Relaxed structures from a DFT study of La2O3 (P-3m1); A-type structure, in shear on (10-11) along [-12-10]

They can include metastable forms, forms that only their symmetry keeps from distorting, and reference structures, such as a clean host or a free molecule. Many lattices were held, and may come from another functional.

The crystal (La2O3), relaxed in r2SCAN with its shear strain held at 1.4% and its other strains free:
{"group": "P-1", "cell": {"a": 3.913, "b": 3.933, "c": 6.126, "alpha": 89.55, "beta": 89.78, "gamma": 60.5}, "sites": [["La", "2i", 0.3333, 0.3295, 0.7537], ["O", "1a", 0, 0, 0], ["O", "2i", 0.3333, 0.3326, 0.354]]}

The crystal (La2O3), relaxed in r2SCAN with its shear strain held at 3.5% and its other strains free:
{"group": "P-1", "cell": {"a": 3.885, "b": 3.935, "c": 6.13, "alpha": 88.87, "beta": 89.45, "gamma": 61.25}, "sites": [["La", "2i", 0.3334, 0.3238, 0.7535], ["O", "1a", 0, 0, 0], ["O", "2i", 0.3331, 0.3315, 0.354]]}

The crystal (La2O3), relaxed in r2SCAN with its shear strain held at 7% and its other strains free:
{"group": "P-1", "cell": {"a": 3.839, "b": 3.943, "c": 6.146, "alpha": 87.74, "beta": 88.99, "gamma": 62.48}, "sites": [["La", "2i", 0.3341, 0.3142, 0.7527], ["O", "1a", 0, 0, 0], ["O", "2i", 0.3322, 0.33, 0.3541]]}

The crystal (La2O3), relaxed in r2SCAN with its shear strain held at 10.5% and its other strains free:
{"group": "P-1", "cell": {"a": 3.794, "b": 3.956, "c": 6.172, "alpha": 86.61, "beta": 88.66, "gamma": 63.69}, "sites": [["La", "2i", 0.3358, 0.3045, 0.7514], ["O", "1a", 0, 0, 0], ["O", "2i", 0.3307, 0.3289, 0.3544]]}

The crystal (La2O3), relaxed in r2SCAN with its shear strain held at 14% and its other strains free:
{"group": "P-1", "cell": {"a": 3.749, "b": 3.974, "c": 6.211, "alpha": 85.5, "beta": 88.46, "gamma": 64.87}, "sites": [["La", "2i", 0.3388, 0.2945, 0.7496], ["O", "1a", 0, 0, 0], ["O", "2i", 0.3285, 0.3283, 0.3547]]}

The crystal (La2O3), relaxed in r2SCAN with its shear strain held at 17.5% and its other strains free:
{"group": "P-1", "cell": {"a": 3.705, "b": 3.991, "c": 6.264, "alpha": 84.39, "beta": 88.43, "gamma": 66.07}, "sites": [["La", "2i", 0.3428, 0.284, 0.7474], ["O", "1a", 0, 0, 0], ["O", "2i", 0.3255, 0.3285, 0.3553]]}

The crystal (La2O3), relaxed in r2SCAN with its shear strain held at 21% and its other strains free:
{"group": "P-1", "cell": {"a": 3.663, "b": 4.005, "c": 6.33, "alpha": 83.26, "beta": 88.5, "gamma": 67.3}, "sites": [["La", "2i", 0.3474, 0.2731, 0.7448], ["O", "1a", 0, 0, 0], ["O", "2i", 0.3214, 0.3293, 0.3561]]}

The crystal (La2O3), relaxed in r2SCAN with its shear strain held at 24.5% and its other strains free:
{"group": "P-1", "cell": {"a": 3.623, "b": 4.013, "c": 6.406, "alpha": 82.13, "beta": 88.78, "gamma": 68.58}, "sites": [["La", "2i", 0.3528, 0.2619, 0.7422], ["O", "1a", 0, 0, 0], ["O", "2i", 0.3162, 0.3309, 0.357]]}

The crystal (La2O3), relaxed in r2SCAN with its shear strain held at 31.5% and its other strains free:
{"group": "P-1", "cell": {"a": 3.548, "b": 4.001, "c": 6.579, "alpha": 79.97, "beta": 89.98, "gamma": 71.48}, "sites": [["La", "2i", 0.3653, 0.2375, 0.737], ["O", "1a", 0, 0, 0], ["O", "2i", 0.3017, 0.3353, 0.3594]]}

The crystal (La2O3), relaxed in r2SCAN with its shear strain held at 35% and its other strains free:
{"group": "P-1", "cell": {"a": 3.515, "b": 3.976, "c": 6.665, "alpha": 100.98, "beta": 90.9, "gamma": 106.81}, "sites": [["La", "2i", 0.3708, 0.7749, 0.7349], ["O", "1a", 0, 0, 0], ["O", "2i", 0.2923, 0.6626, 0.3606]]}

The crystal (La2O3), relaxed in r2SCAN with its shear strain held at 28% and its other strains free:
{"group": "P-1", "cell": {"a": 3.584, "b": 4.012, "c": 6.489, "alpha": 81.05, "beta": 89.28, "gamma": 69.98}, "sites": [["La", "2i", 0.359, 0.25, 0.7395], ["O", "1a", 0, 0, 0], ["O", "2i", 0.3092, 0.3329, 0.3581]]}

The crystal (La2O3), relaxed in PBEsol with its shear strain held at 1.4% and its other strains free:
{"group": "P-1", "cell": {"a": 3.885, "b": 3.905, "c": 6.039, "alpha": 89.56, "beta": 89.79, "gamma": 60.5}, "sites": [["La", "2i", 0.3334, 0.3297, 0.7546], ["O", "1a", 0, 0, 0], ["O", "2i", 0.3333, 0.3325, 0.354]]}

The crystal (La2O3), relaxed in PBEsol with its shear strain held at 3.5% and its other strains free:
{"group": "P-1", "cell": {"a": 3.856, "b": 3.907, "c": 6.044, "alpha": 88.89, "beta": 89.47, "gamma": 61.25}, "sites": [["La", "2i", 0.3335, 0.324, 0.7543], ["O", "1a", 0, 0, 0], ["O", "2i", 0.3331, 0.3314, 0.354]]}

The crystal (La2O3), relaxed in PBEsol with its shear strain held at 7% and its other strains free:
{"group": "P-1", "cell": {"a": 3.81, "b": 3.915, "c": 6.061, "alpha": 87.78, "beta": 89.04, "gamma": 62.49}, "sites": [["La", "2i", 0.3344, 0.3146, 0.7534], ["O", "1a", 0, 0, 0], ["O", "2i", 0.3322, 0.3298, 0.3542]]}

The crystal (La2O3), relaxed in PBEsol with its shear strain held at 10.5% and its other strains free:
{"group": "P-1", "cell": {"a": 3.764, "b": 3.928, "c": 6.089, "alpha": 86.68, "beta": 88.73, "gamma": 63.7}, "sites": [["La", "2i", 0.3363, 0.3049, 0.7521], ["O", "1a", 0, 0, 0], ["O", "2i", 0.3307, 0.3286, 0.3545]]}

The crystal (La2O3), relaxed in PBEsol with its shear strain held at 14% and its other strains free:
{"group": "P-1", "cell": {"a": 3.719, "b": 3.946, "c": 6.131, "alpha": 85.58, "beta": 88.58, "gamma": 64.89}, "sites": [["La", "2i", 0.3395, 0.2949, 0.7502], ["O", "1a", 0, 0, 0], ["O", "2i", 0.3284, 0.3279, 0.355]]}

The crystal (La2O3), relaxed in PBEsol with its shear strain held at 17.5% and its other strains free:
{"group": "P-1", "cell": {"a": 3.674, "b": 3.964, "c": 6.187, "alpha": 84.47, "beta": 88.6, "gamma": 66.06}, "sites": [["La", "2i", 0.344, 0.2842, 0.7478], ["O", "1a", 0, 0, 0], ["O", "2i", 0.3254, 0.3281, 0.3556]]}

The crystal (La2O3), relaxed in PBEsol with its shear strain held at 21% and its other strains free:
{"group": "P-1", "cell": {"a": 3.631, "b": 3.98, "c": 6.258, "alpha": 83.34, "beta": 88.78, "gamma": 67.26}, "sites": [["La", "2i", 0.3497, 0.2726, 0.7451], ["O", "1a", 0, 0, 0], ["O", "2i", 0.3213, 0.3293, 0.3565]]}

The crystal (La2O3), relaxed in PBEsol with its shear strain held at 24.5% and its other strains free:
{"group": "P-1", "cell": {"a": 3.59, "b": 3.988, "c": 6.342, "alpha": 82.18, "beta": 89.11, "gamma": 68.51}, "sites": [["La", "2i", 0.3557, 0.2605, 0.7422], ["O", "1a", 0, 0, 0], ["O", "2i", 0.3159, 0.3313, 0.3576]]}

The crystal (La2O3), relaxed in PBEsol with its shear strain held at 31.5% and its other strains free:
{"group": "P-1", "cell": {"a": 3.516, "b": 3.976, "c": 6.524, "alpha": 100.05, "beta": 90.36, "gamma": 108.64}, "sites": [["La", "2i", 0.3682, 0.7644, 0.7368], ["O", "1a", 0, 0, 0], ["O", "2i", 0.3011, 0.6637, 0.36]]}

The crystal (La2O3), relaxed in PBEsol with its shear strain held at 28% and its other strains free:
{"group": "P-1", "cell": {"a": 3.551, "b": 3.987, "c": 6.431, "alpha": 81.07, "beta": 89.64, "gamma": 69.88}, "sites": [["La", "2i", 0.3618, 0.2484, 0.7394], ["O", "1a", 0, 0, 0], ["O", "2i", 0.309, 0.3336, 0.3588]]}

The crystal (La2O3), relaxed in PBEsol with its shear strain held at 35% and its other strains free:
{"group": "P-1", "cell": {"a": 3.483, "b": 3.95, "c": 6.613, "alpha": 101.0, "beta": 91.35, "gamma": 106.93}, "sites": [["La", "2i", 0.3739, 0.777, 0.7347], ["O", "1a", 0, 0, 0], ["O", "2i", 0.2916, 0.6614, 0.3611]]}

The crystal (La2O3), relaxed in RPBE with its shear strain held at 1.4% and its other strains free:
{"group": "P-1", "cell": {"a": 3.943, "b": 3.962, "c": 6.288, "alpha": 89.49, "beta": 89.75, "gamma": 60.48}, "sites": [["La", "2i", 0.3333, 0.3289, 0.7511], ["O", "1a", 0, 0, 0], ["O", "2i", 0.3333, 0.3331, 0.355]]}

The crystal (La2O3), relaxed in RPBE with its shear strain held at 3.5% and its other strains free:
{"group": "P-1", "cell": {"a": 3.916, "b": 3.965, "c": 6.292, "alpha": 88.73, "beta": 89.38, "gamma": 61.19}, "sites": [["La", "2i", 0.3333, 0.3221, 0.7509], ["O", "1a", 0, 0, 0], ["O", "2i", 0.3332, 0.3326, 0.355]]}

The crystal (La2O3), relaxed in RPBE with its shear strain held at 7% and its other strains free:
{"group": "P-1", "cell": {"a": 3.873, "b": 3.973, "c": 6.309, "alpha": 87.45, "beta": 88.77, "gamma": 62.36}, "sites": [["La", "2i", 0.3331, 0.311, 0.75], ["O", "1a", 0, 0, 0], ["O", "2i", 0.3326, 0.3322, 0.3552]]}

The crystal (La2O3), relaxed in RPBE with its shear strain held at 10.5% and its other strains free:
{"group": "P-1", "cell": {"a": 3.834, "b": 3.985, "c": 6.336, "alpha": 86.18, "beta": 88.22, "gamma": 63.54}, "sites": [["La", "2i", 0.3329, 0.3007, 0.7486], ["O", "1a", 0, 0, 0], ["O", "2i", 0.3316, 0.3319, 0.3554]]}

The crystal (La2O3), relaxed in RPBE with its shear strain held at 14% and its other strains free:
{"group": "P-1", "cell": {"a": 3.791, "b": 4.008, "c": 6.376, "alpha": 84.91, "beta": 87.94, "gamma": 64.61}, "sites": [["La", "2i", 0.3357, 0.2895, 0.7468], ["O", "1a", 0, 0, 0], ["O", "2i", 0.33, 0.3322, 0.3557]]}

The crystal (La2O3), relaxed in RPBE with its shear strain held at 17.5% and its other strains free:
{"group": "P-1", "cell": {"a": 3.749, "b": 4.033, "c": 6.426, "alpha": 83.64, "beta": 87.78, "gamma": 65.67}, "sites": [["La", "2i", 0.3392, 0.2784, 0.7446], ["O", "1a", 0, 0, 0], ["O", "2i", 0.3277, 0.3331, 0.3561]]}

The crystal (La2O3), relaxed in RPBE with its shear strain held at 21% and its other strains free:
{"group": "P-1", "cell": {"a": 3.709, "b": 4.056, "c": 6.486, "alpha": 82.37, "beta": 87.77, "gamma": 66.76}, "sites": [["La", "2i", 0.3439, 0.2671, 0.7422], ["O", "1a", 0, 0, 0], ["O", "2i", 0.3245, 0.3347, 0.3567]]}

The crystal (La2O3), relaxed in RPBE with its shear strain held at 24.5% and its other strains free:
{"group": "P-1", "cell": {"a": 3.671, "b": 4.073, "c": 6.555, "alpha": 81.12, "beta": 87.91, "gamma": 67.92}, "sites": [["La", "2i", 0.3493, 0.2558, 0.7397], ["O", "1a", 0, 0, 0], ["O", "2i", 0.3204, 0.3368, 0.3575]]}

The crystal (La2O3), relaxed in RPBE with its shear strain held at 28% and its other strains free:
{"group": "P-1", "cell": {"a": 3.636, "b": 4.081, "c": 6.629, "alpha": 79.92, "beta": 88.19, "gamma": 69.19}, "sites": [["La", "2i", 0.3547, 0.2448, 0.7373], ["O", "1a", 0, 0, 0], ["O", "2i", 0.3152, 0.3392, 0.3583]]}

The crystal (La2O3), relaxed in RPBE with its shear strain held at 31.5% and its other strains free:
{"group": "P-1", "cell": {"a": 3.603, "b": 4.076, "c": 6.702, "alpha": 78.84, "beta": 88.68, "gamma": 70.66}, "sites": [["La", "2i", 0.3601, 0.2341, 0.7352], ["O", "1a", 0, 0, 0], ["O", "2i", 0.3088, 0.3414, 0.3592]]}

The crystal (La2O3), relaxed in RPBE with its shear strain held at 35% and its other strains free:
{"group": "P-1", "cell": {"a": 3.573, "b": 4.062, "c": 6.772, "alpha": 77.87, "beta": 89.37, "gamma": 72.29}, "sites": [["La", "2i", 0.3653, 0.2237, 0.7334], ["O", "1a", 0, 0, 0], ["O", "2i", 0.301, 0.3431, 0.3602]]}

The crystal (La2O3), relaxed in RPBE with its shear strain held at 38.5% and its other strains free:
{"group": "P-1", "cell": {"a": 3.544, "b": 4.035, "c": 6.836, "alpha": 102.95, "beta": 90.28, "gamma": 105.86}, "sites": [["La", "2i", 0.37, 0.7868, 0.7319], ["O", "1a", 0, 0, 0], ["O", "2i", 0.2925, 0.6558, 0.3611]]}

The crystal (La2O3), relaxed in RPBE with its shear strain held at 42% and its other strains free:
{"group": "P-1", "cell": {"a": 3.515, "b": 3.997, "c": 6.893, "alpha": 103.59, "beta": 91.46, "gamma": 103.82}, "sites": [["La", "2i", 0.3742, 0.7975, 0.7306], ["O", "1a", 0, 0, 0], ["O", "2i", 0.2828, 0.6558, 0.3621]]}

The crystal (La2O3), relaxed in RPBE with its shear strain held at 40.25% and its other strains free:
{"group": "P-1", "cell": {"a": 3.53, "b": 4.017, "c": 6.866, "alpha": 103.29, "beta": 90.84, "gamma": 104.86}, "sites": [["La", "2i", 0.3722, 0.7921, 0.7312], ["O", "1a", 0, 0, 0], ["O", "2i", 0.2878, 0.6556, 0.3616]]}

The crystal (La2O3), relaxed in RPBE with its shear strain held at 37.05% and its other strains free:
{"group": "P-1", "cell": {"a": 3.555, "b": 4.046, "c": 6.811, "alpha": 77.38, "beta": 89.89, "gamma": 73.35}, "sites": [["La", "2i", 0.368, 0.2176, 0.7324], ["O", "1a", 0, 0, 0], ["O", "2i", 0.296, 0.344, 0.3607]]}
